Relaxed crystal structures

Pb2YRuO6 (C2/m), relaxed in r2SCAN:
{"group": "C2/m", "cell": {"a": 9.878, "b": 5.78, "c": 5.904, "beta": 124.52}, "sites": [["Pb", "4i", 0.2446, 0, 0.72], ["Y", "2a", 0, 0, 0], ["Ru", "2d", 0, 0.5, 0.5], ["O", "4i", 0.2703, 0, 0.1957], ["O", "8j", 0.0498, 0.2621, 0.32]]}

Fe3RuO6 (R3), relaxed in r2SCAN:
{"group": "R3", "cell": {"a": 5.021, "c": 13.937}, "sites": [["Ru", "3a", 0, 0, 0.355], ["Fe", "3a", 0, 0, 0.1536], ["Fe", "3a", 0, 0, 0.6615], ["Fe", "3a", 0, 0, 0.8669], ["O", "9b", 0.3133, 0.0008, 0.2616], ["O", "9b", 0.6916, 0.0002, 0.7622]]}

YRuWO6 (Pna21), relaxed in r2SCAN:
{"group": "Pna2_1", "cell": {"a": 11.209, "b": 5.139, "c": 7.368}, "sites": [["Y", "4a", 0.0457, 0.4577, 0.25], ["Ru", "4a", 0.131, 0.9452, 1.0026], ["W", "4a", 0.3529, 0.4386, 0.0084], ["O", "4a", 0.9689, 0.7691, 0.0471], ["O", "4a", 0.5207, 0.2518, 0.962], ["O", "4a", 0.219, 0.6166, 0.0695], ["O", "4a", 0.2948, 0.1192, 0.937], ["O", "4a", 0.141, 0.0573, 0.2624], ["O", "4a", 0.1163, 0.8166, 0.7496]]}

YTiRuO6 (Pna21), relaxed in r2SCAN:
{"group": "Pna2_1", "cell": {"a": 10.809, "b": 5.179, "c": 7.322}, "sites": [["Y", "4a", 0.047, 0.4542, 0.25], ["Ru", "4a", 0.1365, 0.951, -0.0029], ["Ti", "4a", 0.3544, 0.4503, 0.0069], ["O", "4a", 0.9761, 0.7662, 0.0426], ["O", "4a", 0.5277, 0.2561, 0.9573], ["O", "4a", 0.2118, 0.6215, 0.0656], ["O", "4a", 0.2898, 0.1137, 0.9386], ["O", "4a", 0.1448, 0.0587, 0.2501], ["O", "4a", 0.1183, 0.8263, 0.7513]]}

YSnRuO6 (Pna21), relaxed in r2SCAN:
{"group": "Pna2_1", "cell": {"a": 11.074, "b": 5.259, "c": 7.439}, "sites": [["Y", "4a", 0.0456, 0.4569, 0.25], ["Ru", "4a", 0.1356, 0.9452, 0.9978], ["Sn", "4a", 0.355, 0.4488, 0.0063], ["O", "4a", 0.9772, 0.7585, 0.0434], ["O", "4a", 0.5242, 0.2615, 0.9567], ["O", "4a", 0.2015, 0.6244, 0.0733], ["O", "4a", 0.2856, 0.099, 0.9357], ["O", "4a", 0.1438, 0.0745, 0.2432], ["O", "4a", 0.1162, 0.8119, 0.7585]]}

Tl2RuO4 (Pnma), relaxed in r2SCAN:
{"group": "Pnma", "cell": {"a": 8.051, "b": 5.962, "c": 11.213}, "sites": [["Tl", "4c", 0.6705, 0.25, 0.4239], ["Tl", "4c", 0.994, 0.25, 0.7284], ["Ru", "4c", 0.2083, 0.25, 0.4267], ["O", "4c", -0.006, 0.25, 0.397], ["O", "4c", 0.2491, 0.25, 0.5834], ["O", "8d", 0.307, 0.0002, 0.3776]]}

Tl2RuO4 (Pnma), relaxed in r2SCAN+U:
{"group": "Pnma", "cell": {"a": 8.057, "b": 5.955, "c": 11.195}, "sites": [["Tl", "4c", 0.6704, 0.25, 0.4235], ["Tl", "4c", 0.9936, 0.25, 0.7271], ["Ru", "4c", 0.2091, 0.25, 0.4269], ["O", "4c", 0.9946, 0.25, 0.3982], ["O", "4c", 0.2505, 0.25, 0.584], ["O", "8d", 0.3081, 0.0001, 0.3773]]}

Y2GaRuO6 (P21/c), relaxed in r2SCAN:
{"group": "P2_1/n", "cell": {"a": 5.28, "b": 5.654, "c": 7.535, "beta": 91.18}, "sites": [["Y", "4e", 0.9739, 0.0775, 0.2493], ["Ga", "2c", 0, 0.5, 0], ["Ru", "2b", 0.5, 0, 0], ["O", "4e", 0.6892, 0.3104, 0.0555], ["O", "4e", 0.6762, 0.2955, 0.4391], ["O", "4e", 0.121, 0.4603, 0.246]]}
